Relaxed surfaces of Zr6Ni23 (Fm-3m)

Miller indices refer to the conventional cell with roughly a = 11.5 Å. A slab's termination, or an adsorbate's site, needn't be the most stable one. Unless it was free, the lattice is the bulk crystal's, which may come from another functional.

A (110) slab (69 Ni and 18 Zr atoms, net moment 12.8 μB), relaxed in r2SCAN+rVV10 with the first 29 atoms held:
87
Lattice="8.0174 0 0 0 11.3384 0 0 0 25.771" pbc="T T F"
Ni 4.009 1.947 11.509
Ni 4.009 9.391 11.509
Zr 1.714 5.669 11.968
Zr 6.303 5.669 11.968
Ni 0 1.367 12.186
Ni 0 9.972 12.186
Ni 2.004 2.835 12.258
Ni 6.013 2.835 12.258
Ni 4.009 4.303 12.33
Ni 4.009 7.036 12.33
Ni 2.004 8.504 12.258
Ni 6.013 8.504 12.258
Zr 2.295 0 12.548
Zr 5.723 0 12.548
Ni 0 3.722 13.007
Ni 0 7.616 13.007
Ni 0 0 14.262
Ni 1.255 1.947 14.262
Ni 6.762 1.947 14.262
Zr 4.009 2.424 14.262
Ni 2.076 4.303 14.262
Ni 5.941 4.303 14.262
Ni 0 5.669 14.262
Ni 4.009 5.669 14.262
Ni 2.076 7.036 14.262
Ni 5.941 7.036 14.262
Zr 4.009 8.914 14.262
Ni 1.255 9.391 14.262
Ni 6.762 9.391 14.262
Ni 0 3.874 7.639
Ni 0 7.465 7.639
Zr 2.221 0 8.154
Zr 5.796 0 8.154
Ni 1.955 2.861 8.228
Ni 6.062 2.861 8.228
Ni 1.955 8.477 8.228
Ni 6.062 8.477 8.228
Ni 4.009 4.288 8.263
Ni 4.009 7.05 8.263
Ni 0 1.434 8.377
Ni 0 9.905 8.377
Zr 1.736 5.669 8.594
Zr 6.281 5.669 8.594
Ni 4.009 1.963 8.932
Ni 4.009 9.375 8.932
Ni 0 0 10.243
Ni 4.009 0 10.227
Zr 0 3.277 10.245
Ni 2.737 3.72 10.241
Ni 5.28 3.72 10.241
Ni 4.009 5.669 10.241
Ni 2.737 7.618 10.241
Ni 5.28 7.618 10.241
Zr 0 8.062 10.245
Ni 1.943 1.374 10.271
Ni 6.074 1.374 10.271
Ni 1.943 9.964 10.271
Ni 6.074 9.964 10.271
Ni 0 3.736 15.541
Ni 0 7.603 15.541
Zr 2.317 0 15.931
Zr 5.7 0 15.931
Ni 4.009 4.278 16.185
Ni 4.009 7.061 16.185
Ni 0 1.329 16.336
Ni 2.008 2.822 16.28
Ni 6.009 2.822 16.28
Ni 2.008 8.517 16.28
Ni 6.009 8.517 16.28
Ni 0 10.009 16.336
Zr 1.757 5.669 16.586
Zr 6.26 5.669 16.586
Ni 4.009 1.952 17.068
Ni 4.009 9.386 17.068
Zr 0 3.136 18.122
Zr 0 8.203 18.122
Ni 1.946 1.277 18.153
Ni 6.072 1.277 18.153
Ni 4.009 5.669 18.211
Ni 1.946 10.061 18.153
Ni 6.072 10.061 18.153
Ni 0 0 18.297
Ni 4.009 0 18.256
Ni 2.738 3.684 18.272
Ni 5.279 3.684 18.272
Ni 2.738 7.654 18.272
Ni 5.279 7.654 18.272

A (111) slab (46 Ni and 12 Zr atoms, net moment 7.8 μB), relaxed in r2SCAN+rVV10 with the first 23 atoms held:
58
Lattice="8.0174 0 0 -4.0087 6.9433 0 0 0 27.8745" pbc="T T F"
Ni 0 4.629 11.58
Ni 0 2.314 11.679
Ni 4.009 2.314 11.679
Ni -2.004 5.786 11.679
Ni 2.004 5.786 11.679
Ni 0 0 11.779
Ni 2.076 1.199 12.468
Ni 5.941 1.199 12.468
Ni 4.009 4.546 12.468
Zr -1.714 3.639 13.553
Zr 1.714 3.639 13.553
Zr 0 6.608 13.553
Ni 0 1.449 13.828
Ni -2.754 6.219 13.828
Ni 2.754 6.219 13.828
Ni 4.009 2.314 14.046
Ni 2.004 1.157 14.952
Ni 6.013 1.157 14.952
Ni 4.009 4.629 14.952
Ni 0 0 15.859
Ni 4.009 0.865 16.077
Ni 2.754 3.039 16.077
Ni 5.264 3.039 16.077
Ni 0 4.629 7.684
Ni 4.009 0.098 8.433
Ni 2.089 3.423 8.433
Ni 5.928 3.423 8.433
Ni 4.009 2.314 9.363
Ni 0 3.168 9.498
Ni -1.265 5.359 9.498
Ni 1.265 5.359 9.498
Zr 1.754 1.013 9.871
Zr 6.264 1.013 9.871
Zr 4.009 4.918 9.871
Ni 4.009 0.063 10.914
Ni 2.059 3.44 10.914
Ni 5.958 3.44 10.914
Zr 0 2.66 16.318
Zr -1.705 5.613 16.318
Zr 1.705 5.613 16.318
Ni 1.879 1.085 17.421
Ni 6.138 1.085 17.421
Ni 4.009 4.774 17.421
Ni 4.009 0.006 18.213
Ni 4.009 2.314 18.16
Ni 2.009 3.469 18.213
Ni 6.008 3.469 18.213
Ni 0 4.629 18.282
Ni 0 0 18.53
Ni 0 2.32 19.002
Ni -1.999 5.783 19.002
Ni 1.999 5.783 19.002
Zr 2.208 1.275 19.889
Zr 5.809 1.275 19.889
Zr 4.009 4.393 19.889
Ni -1.224 3.922 20.336
Ni 1.224 3.922 20.336
Ni 0 6.042 20.336

A (100) slab (46 Ni and 12 Zr atoms, net moment 10.2 μB), relaxed in r2SCAN+rVV10 with the first 24 atoms held:
58
Lattice="8.0174 0 0 0 8.0174 0 0 0 24.9718" pbc="T T F"
Ni 4.009 2.076 10.436
Ni 2.076 4.009 10.436
Ni 5.941 4.009 10.436
Ni 4.009 5.941 10.436
Ni 4.009 0 11.803
Zr 1.714 1.714 11.803
Zr 6.303 1.714 11.803
Ni 0 4.009 11.803
Ni 4.009 4.009 11.803
Zr 1.714 6.303 11.803
Zr 6.303 6.303 11.803
Ni 4.009 2.076 13.169
Ni 2.076 4.009 13.169
Ni 5.941 4.009 13.169
Ni 4.009 5.941 13.169
Ni 2.754 0 13.75
Ni 5.264 0 13.75
Ni 0 2.754 13.75
Ni 0 5.264 13.75
Zr 0 0 14.227
Ni 2.004 2.004 14.637
Ni 6.013 2.004 14.637
Ni 2.004 6.013 14.637
Ni 6.013 6.013 14.637
Ni 1.81 0 7.677
Ni 6.207 0 7.677
Ni 0 1.81 7.677
Ni 0 6.207 7.677
Ni 4.009 1.164 8.129
Ni 1.164 4.009 8.129
Ni 6.854 4.009 8.129
Ni 4.009 6.854 8.129
Zr 4.009 4.009 8.594
Ni 2.03 2.03 8.906
Ni 5.987 2.03 8.906
Ni 2.03 5.987 8.906
Ni 5.987 5.987 8.906
Zr 0 0 9.539
Ni 2.726 0 9.876
Ni 5.291 0 9.876
Ni 0 2.726 9.876
Ni 0 5.291 9.876
Zr 4.009 4.009 15.062
Ni 4.009 1.256 15.583
Ni 1.256 4.009 15.583
Ni 6.761 4.009 15.583
Ni 4.009 6.761 15.583
Ni 1.918 0 16.111
Ni 6.099 0 16.111
Ni 0 1.918 16.111
Ni 0 6.099 16.111
Zr 2.223 2.223 17.328
Zr 5.794 2.223 17.328
Zr 2.223 5.794 17.328
Zr 5.794 5.794 17.328
Ni 0 0 17.477
Ni 4.009 0 17.566
Ni 0 4.009 17.566

A (311) slab (69 Ni and 18 Zr atoms, net moment 13.4 μB), relaxed in r2SCAN+rVV10 with the first 33 atoms held:
87
Lattice="8.0174 0 0 -4.0087 13.2954 0 0 0 24.9052" pbc="T T F"
Ni 4.009 0.043 10.568
Ni 2.004 4.23 10.919
Ni 6.013 4.23 10.919
Ni 0 10.878 10.919
Ni 0 8.417 11.269
Ni 2.076 1.791 11.392
Ni 5.941 1.791 11.392
Ni 0 3.174 11.402
Ni 4.009 7.557 11.506
Zr -2.295 12.429 11.65
Zr 2.295 12.429 11.65
Zr 0 5.868 12.144
Ni 4.009 3.539 12.216
Ni 0 1.209 12.628
Ni 4.009 1.209 12.628
Ni 2.754 5.665 12.576
Ni 5.264 5.665 12.576
Ni -2.004 7.856 12.628
Ni 2.004 7.856 12.628
Ni -1.255 10.048 12.68
Ni 1.255 10.048 12.68
Ni 0 12.173 13.04
Zr 4.009 9.844 13.111
Zr 1.714 3.284 13.606
Zr 6.303 3.284 13.606
Ni 0 8.156 13.75
Ni 2.076 0.626 13.864
Ni 5.941 0.626 13.864
Ni 4.009 12.538 13.854
Ni 4.009 7.295 13.987
Ni 4.009 4.835 14.337
Ni -2.004 11.482 14.337
Ni 2.004 11.482 14.337
Ni 0 3.802 7.544
Ni -2.011 10.307 7.612
Ni 2.011 10.307 7.612
Ni 0 1.291 8.003
Ni 4.009 9.298 8.022
Ni 4.009 0.195 8.13
Ni -1.941 8.021 8.18
Ni 1.941 8.021 8.18
Zr 2.094 5.317 8.396
Zr 5.923 5.317 8.396
Zr 4.009 11.949 8.739
Ni 0 9.54 8.806
Ni 0 7.159 9.096
Ni 4.009 7.217 9.075
Ni 1.998 0.594 9.167
Ni 6.02 0.594 9.167
Ni 1.276 2.817 9.236
Ni 6.742 2.817 9.236
Ni -1.256 11.718 9.163
Ni 1.256 11.718 9.163
Zr 4.009 2.567 9.714
Ni 0 4.909 9.741
Zr -2.314 9.37 10.227
Zr 2.314 9.37 10.227
Ni 0 0.892 10.335
Ni 4.009 5.272 10.352
Ni -1.932 6.689 10.471
Ni 1.932 6.689 10.471
Ni 4.009 2.399 14.693
Ni -2.103 9.004 14.777
Ni 2.103 9.004 14.777
Ni 0 1.511 14.91
Ni 0 10.41 14.883
Zr -1.675 6.331 14.996
Zr 1.675 6.331 14.996
Zr 0 13.158 15.542
Ni 4.009 10.827 15.554
Ni -2.758 12.886 16.038
Ni 2.758 12.886 16.038
Ni 2.011 1.845 16.084
Ni 6.007 1.845 16.084
Ni 2.691 4.093 16.117
Ni 5.326 4.093 16.117
Ni 0 8.453 16.184
Ni 4.009 8.56 16.218
Ni 4.009 6.187 16.333
Zr 0 3.741 16.41
Zr -1.858 10.371 16.787
Zr 1.858 10.371 16.787
Ni 4.009 2.294 17.11
Ni 0 6.261 17.088
Ni -2.043 7.632 17.053
Ni 2.043 7.632 17.053
Ni 0 1.238 17.216

A (331) slab (92 Ni and 24 Zr atoms, net moment 19.3 μB), relaxed in r2SCAN+rVV10 with the first 45 atoms held:
116
Lattice="8.0174 0 0 4.0087 17.4736 0 0 0 25.1379" pbc="T T F"
Ni 4.009 8.853 10.627
Zr 8.017 14.194 10.657
Ni 4.009 3.712 10.995
Zr 1.714 5.125 11.034
Zr 6.303 5.125 11.034
Ni 6.085 12.366 11.088
Ni 9.95 12.366 11.088
Ni 2.004 2.299 11.402
Ni 6.013 2.299 11.402
Ni 4.009 11.036 11.402
Ni 8.017 11.036 11.402
Ni 6.085 9.706 11.715
Ni 9.95 9.706 11.715
Ni 8.017 0.887 11.809
Zr 6.303 16.947 11.77
Zr 9.732 16.947 11.77
Zr 8.017 7.878 12.146
Ni 4.009 13.219 12.177
Ni 4.009 1.607 12.335
Ni 2.754 7.413 12.256
Ni 5.264 7.413 12.256
Ni 4.009 15.7 12.436
Ni 4.009 5.518 12.702
Ni 6.013 14.255 12.702
Ni 10.022 14.255 12.702
Ni 8.017 12.809 12.969
Ni 2.754 3.623 13.149
Ni 5.264 3.623 13.149
Ni 4.009 9.429 13.07
Ni 8.017 15.291 13.228
Zr 8.017 3.158 13.259
Ni 8.017 10.149 13.596
Zr 5.723 11.562 13.635
Zr 10.312 11.562 13.635
Ni 1.933 1.33 13.689
Ni 6.085 1.33 13.689
Ni 0 0 14.003
Ni 4.009 0 14.003
Ni 2.004 8.737 14.003
Ni 6.013 8.737 14.003
Ni 5.941 16.144 14.316
Ni 10.094 16.144 14.316
Zr 1.714 5.911 14.371
Zr 6.303 5.911 14.371
Ni 4.009 7.324 14.41
Ni 2.266 1.204 7.617
Ni 5.752 1.204 7.617
Ni 8.017 10.215 7.616
Ni 4.009 17.383 7.865
Ni 6.756 8.23 7.966
Ni 9.279 8.23 7.966
Ni 8.017 14.184 8.01
Ni 8.017 2.286 8.108
Zr 4.009 7.633 8.253
Ni 4.009 14.754 8.488
Zr 6.274 16.163 8.52
Zr 9.761 16.163 8.52
Ni 2.058 5.858 8.6
Ni 5.959 5.858 8.6
Ni 4.009 4.547 8.78
Ni 8.017 4.604 8.763
Ni 6.058 13.333 8.767
Ni 9.977 13.333 8.767
Ni 2.02 3.302 9.075
Ni 5.997 3.302 9.075
Zr 5.772 10.513 9.239
Zr 10.263 10.513 9.239
Ni 8.017 11.947 9.229
Ni 8.017 6.777 9.522
Zr 4.009 1.488 9.581
Ni 1.279 0.971 9.655
Ni 6.739 0.971 9.655
Ni 4.009 12.636 9.674
Ni 8.017 9.238 9.865
Ni 2.005 7.792 10.09
Ni 6.013 7.792 10.09
Ni 4.009 16.536 10.11
Ni 4.009 6.319 10.375
Ni 8.017 3.015 10.453
Ni 5.289 14.638 10.533
Ni 10.746 14.638 10.533
Zr 4.009 14.309 14.748
Ni 4.009 2.173 14.816
Ni 8.017 8.048 14.945
Ni 6.744 13.859 14.859
Ni 9.291 13.859 14.859
Ni 4.009 4.702 15.018
Ni 1.987 3.236 15.301
Ni 6.031 3.236 15.301
Ni 8.017 11.933 15.304
Ni 8.017 1.757 15.627
Ni 8.017 15.872 15.724
Zr 4.009 9.521 15.76
Ni 8.017 4.243 15.896
Ni 6.651 10.054 15.853
Ni 9.384 10.054 15.853
Zr 2.241 0.52 16.161
Zr 5.777 0.52 16.161
Ni 4.009 16.539 16.154
Ni 2.026 7.698 16.276
Ni 5.991 7.698 16.276
Ni 8.017 6.438 16.624
Ni 4.009 6.472 16.606
Ni 5.968 15.175 16.628
Ni 10.067 15.175 16.628
Ni 2.054 5.165 16.801
Ni 5.964 5.165 16.801
Zr 5.781 12.403 16.813
Zr 10.254 12.403 16.813
Ni 8.017 13.761 16.917
Zr 4.009 3.398 17.152
Ni 8.017 8.738 17.236
Ni 1.306 2.82 17.422
Ni 6.711 2.82 17.422
Ni 4.009 14.298 17.382
Ni 8.017 11.2 17.52

A (110) slab (69 Ni and 18 Zr atoms, net moment 12.1 μB), relaxed in r2SCAN+rVV10 with the first 33 atoms held:
87
Lattice="8.0174 0 0 0 11.3384 0 0 0 27.0261" pbc="T T F"
Ni 4.009 1.947 11.509
Ni 4.009 9.391 11.509
Zr 1.714 5.669 11.968
Zr 6.303 5.669 11.968
Ni 0 1.367 12.186
Ni 0 9.972 12.186
Ni 2.004 2.835 12.258
Ni 6.013 2.835 12.258
Ni 4.009 4.303 12.33
Ni 4.009 7.036 12.33
Ni 2.004 8.504 12.258
Ni 6.013 8.504 12.258
Zr 2.295 0 12.548
Zr 5.723 0 12.548
Ni 0 3.722 13.007
Ni 0 7.616 13.007
Ni 0 0 14.262
Ni 1.255 1.947 14.262
Ni 6.762 1.947 14.262
Zr 4.009 2.424 14.262
Ni 2.076 4.303 14.262
Ni 5.941 4.303 14.262
Ni 0 5.669 14.262
Ni 4.009 5.669 14.262
Ni 2.076 7.036 14.262
Ni 5.941 7.036 14.262
Zr 4.009 8.914 14.262
Ni 1.255 9.391 14.262
Ni 6.762 9.391 14.262
Ni 0 3.722 15.517
Ni 0 7.616 15.517
Zr 2.295 0 15.976
Zr 5.723 0 15.976
Ni 0 3.853 7.677
Zr 2.237 11.324 8.147
Zr 5.781 11.324 8.147
Ni 1.958 2.852 8.224
Ni 6.059 2.852 8.224
Ni 4.009 4.291 8.259
Ni 4.009 7.055 8.252
Ni 1.79 8.397 8.261
Ni 6.228 8.397 8.261
Ni 0 1.404 8.398
Ni 0 10 8.426
Zr 1.771 5.657 8.592
Zr 6.246 5.657 8.592
Ni 4.009 1.961 8.93
Ni 4.009 9.335 8.906
Zr 0 3.282 10.242
Ni 2.731 3.722 10.237
Ni 5.286 3.722 10.237
Ni 4.009 5.671 10.242
Ni 2.735 7.619 10.234
Ni 5.282 7.619 10.234
Ni 4.009 11.332 10.217
Ni 0 0.009 10.288
Ni 1.943 1.373 10.264
Ni 6.075 1.373 10.264
Zr 0 8.079 10.268
Ni 1.954 9.961 10.262
Ni 6.063 9.961 10.262
Ni 4.009 4.274 16.201
Ni 4.009 7.044 16.181
Ni 0 1.332 16.344
Ni 1.995 2.824 16.288
Ni 6.022 2.824 16.288
Ni 2.006 8.514 16.281
Ni 6.011 8.514 16.281
Ni 0 10.005 16.346
Zr 1.75 5.676 16.578
Zr 6.267 5.676 16.578
Ni 4.009 1.918 17.014
Ni 4.009 9.362 17.055
Zr 0 3.139 18.131
Zr 0 8.197 18.124
Ni 1.972 1.304 18.249
Ni 6.045 1.304 18.249
Ni 4.009 5.678 18.207
Ni 1.938 10.053 18.167
Ni 6.079 10.053 18.167
Ni 0 0.031 18.303
Ni 2.752 3.68 18.293
Ni 5.265 3.68 18.293
Ni 2.736 7.654 18.272
Ni 5.282 7.654 18.272
Ni 4.009 11.3 18.275
Ni 4.009 2.004 19.379
